Relaxed structures: Fm-3m TiN(100) on Fm-3m Tl2PtCl6(100)

5 cells of TiN(100) on 1 of Tl2PtCl6(100), with [031] along [011]; the film is strained by +2.5% and +2.5% in the plane and −0.8% along its normal. The learned potential PET-MAD placed the film on the substrate, for up to three pairs of terminations. DFT then relaxed up to 6 Å on each side of the interface, with the rest of the substrate held and the rest of the film rigid, and the same atoms of each slab alone.

The slab of Fm-3m Tl2PtCl6(100) alone (24 Cl, 4 Pt and 8 Tl atoms), relaxed in r2SCAN+rVV10:
36
Lattice="6.8572 0 0 0 6.8572 0 0 0 33.6" pbc="T T F"
Cl 3.421 3.421 7.109
Tl 3.414 6.856 7.436
Pt 3.425 3.422 9.446
Cl 1.784 1.765 9.472
Cl 5.074 1.772 9.459
Cl 1.772 5.069 9.467
Cl 5.062 5.084 9.463
Cl 3.431 3.424 11.786
Tl 0.006 3.426 11.891
Tl 3.431 6.853 11.959
Cl 6.855 6.856 12.036
Pt 0 0 14.372
Cl 1.646 1.646 14.372
Cl 5.212 1.646 14.372
Cl 1.646 5.212 14.372
Cl 5.212 5.212 14.372
Cl 0 0 16.699
Tl 3.429 0 16.796
Tl 0 3.429 16.796
Cl 3.429 3.429 16.893
Cl 1.783 1.783 19.221
Cl 5.074 1.783 19.221
Pt 3.429 3.429 19.221
Cl 1.783 5.074 19.221
Cl 5.074 5.074 19.221
Tl 0.004 3.43 21.63
Cl 3.429 3.429 21.55
Tl 3.43 0.002 21.691
Cl 0.001 0.004 21.8
Pt 6.856 0.002 24.137
Cl 1.638 1.657 24.116
Cl 5.215 1.654 24.114
Cl 1.643 5.209 24.114
Cl 5.218 5.204 24.111
Tl 6.855 3.435 26.078
Cl 6.856 0 26.462

The strained slab of Fm-3m TiN(100) alone (30 N and 30 Ti atoms), relaxed in r2SCAN+rVV10:
60
Lattice="6.8572 0 0 0 6.8572 0 0 0 24" pbc="T T F"
N 5.59 1.273 6.747
N 1.476 2.645 6.746
N 4.219 4.016 6.747
N 0.105 5.388 6.747
N 2.847 6.759 6.747
Ti 0.79 0.586 6.898
Ti 3.533 1.959 6.898
Ti 6.276 3.329 6.898
Ti 2.161 4.701 6.898
Ti 4.904 6.073 6.898
N 0.79 0.588 8.851
Ti 5.59 1.273 8.891
N 3.533 1.959 8.851
Ti 1.476 2.645 8.891
N 6.276 3.33 8.851
Ti 4.219 4.016 8.892
N 2.161 4.702 8.851
Ti 0.104 5.388 8.892
N 4.904 6.073 8.851
Ti 2.847 6.759 8.891
Ti 0.79 0.588 10.941
Ti 3.533 1.959 10.941
Ti 6.276 3.33 10.941
Ti 2.161 4.702 10.941
Ti 4.904 6.073 10.941
N 5.59 1.273 10.979
N 1.475 2.645 10.979
N 4.218 4.016 10.979
N 0.104 5.388 10.979
N 2.847 6.76 10.979
N 0.792 0.588 13.035
N 3.535 1.96 13.035
N 6.278 3.331 13.035
N 2.163 4.703 13.035
N 4.906 6.074 13.035
Ti 5.589 1.274 13.06
Ti 1.474 2.645 13.06
Ti 4.217 4.017 13.06
Ti 0.103 5.388 13.06
Ti 2.846 6.76 13.06
Ti 0.79 0.586 15.126
N 5.591 1.273 15.146
Ti 3.533 1.958 15.126
N 1.477 2.644 15.146
Ti 6.276 3.329 15.126
N 4.22 4.016 15.146
Ti 2.162 4.701 15.126
N 0.105 5.387 15.146
Ti 4.904 6.072 15.126
N 2.848 6.759 15.146
Ti 5.592 1.271 17.103
Ti 1.478 2.643 17.103
Ti 4.221 4.014 17.103
Ti 0.106 5.386 17.103
Ti 2.849 6.757 17.103
N 0.793 0.589 17.261
N 3.536 1.96 17.261
N 6.279 3.331 17.261
N 2.165 4.703 17.261
N 4.908 6.074 17.261
